Relaxed surfaces of W3TeS5 (C2/m)

Miller indices refer to the conventional cell with roughly a = 5.6 Å, b = 9.7 Å, c = 27.3 Å, beta = 92.0°. A slab's termination, or an adsorbate's site, needn't be the most stable one. Unless it was free, the lattice is the bulk crystal's, which may come from another functional.

A (001) slab (20 S, 4 Te and 12 W atoms), relaxed in r2SCAN:
36
Lattice="5.6 0 0 2.8004 4.8495 0 0 0 38.8518" pbc="T T F"
S 5.132 0.811 7.443
S 2.332 2.428 7.37
S 5.132 4.044 7.37
W 3.229 0.811 8.93
W 6.083 2.459 8.93
W 3.284 4.013 8.93
S 2.332 2.427 10.467
S 5.132 4.044 10.467
Te 5.132 0.811 10.872
S 3.231 0.866 14.267
S 6.034 2.485 14.267
S 3.234 4.098 14.341
W 5.083 0.896 15.827
W 2.283 2.453 15.828
W 5.135 4.1 15.828
S 3.232 0.866 17.362
S 6.034 2.483 17.362
Te 3.234 4.098 17.776
Te 4.81 1.368 21.076
S 2.01 2.983 21.49
S 4.812 4.6 21.49
W 2.91 1.367 23.024
W 5.762 3.013 23.024
W 2.962 4.57 23.025
S 4.81 1.369 24.511
S 2.01 2.981 24.585
S 4.814 4.6 24.585
Te 2.912 4.656 27.98
S 2.912 1.422 28.385
S 5.712 3.039 28.385
W 4.761 1.453 29.922
W 1.961 3.008 29.922
W 4.815 4.655 29.922
S 2.912 4.656 31.409
S 2.913 1.422 31.482
S 5.712 3.039 31.482

A (001) slab (20 S, 4 Te and 12 W atoms), relaxed in r2SCAN:
36
Lattice="5.6 0 0 2.8004 4.8495 0 0 0 38.9008" pbc="T T F"
Te 4.812 1.366 7.373
S 2.012 2.985 7.785
S 4.81 4.6 7.785
W 2.91 1.367 9.318
W 5.762 3.013 9.318
W 2.962 4.57 9.322
S 4.809 1.37 10.806
S 2.009 2.98 10.88
S 4.815 4.6 10.88
Te 2.911 4.658 14.274
S 2.911 1.425 14.679
S 5.711 3.041 14.679
W 4.759 1.456 16.216
W 1.96 3.01 16.216
W 4.814 4.658 16.216
S 2.911 4.658 17.703
S 2.911 1.425 17.776
S 5.711 3.041 17.776
S 1.978 3.042 21.125
S 4.777 4.658 21.125
S 4.777 1.425 21.198
W 2.874 1.425 22.685
W 5.729 3.073 22.685
W 2.929 4.627 22.685
S 1.977 3.042 24.222
S 4.778 4.658 24.222
Te 4.777 1.425 24.627
S 2.874 1.483 28.021
S 5.679 3.102 28.021
S 2.879 4.713 28.095
W 4.727 1.513 29.579
W 1.927 3.069 29.583
W 4.779 4.716 29.583
S 2.879 1.483 31.115
S 5.677 3.098 31.115
Te 2.877 4.717 31.528
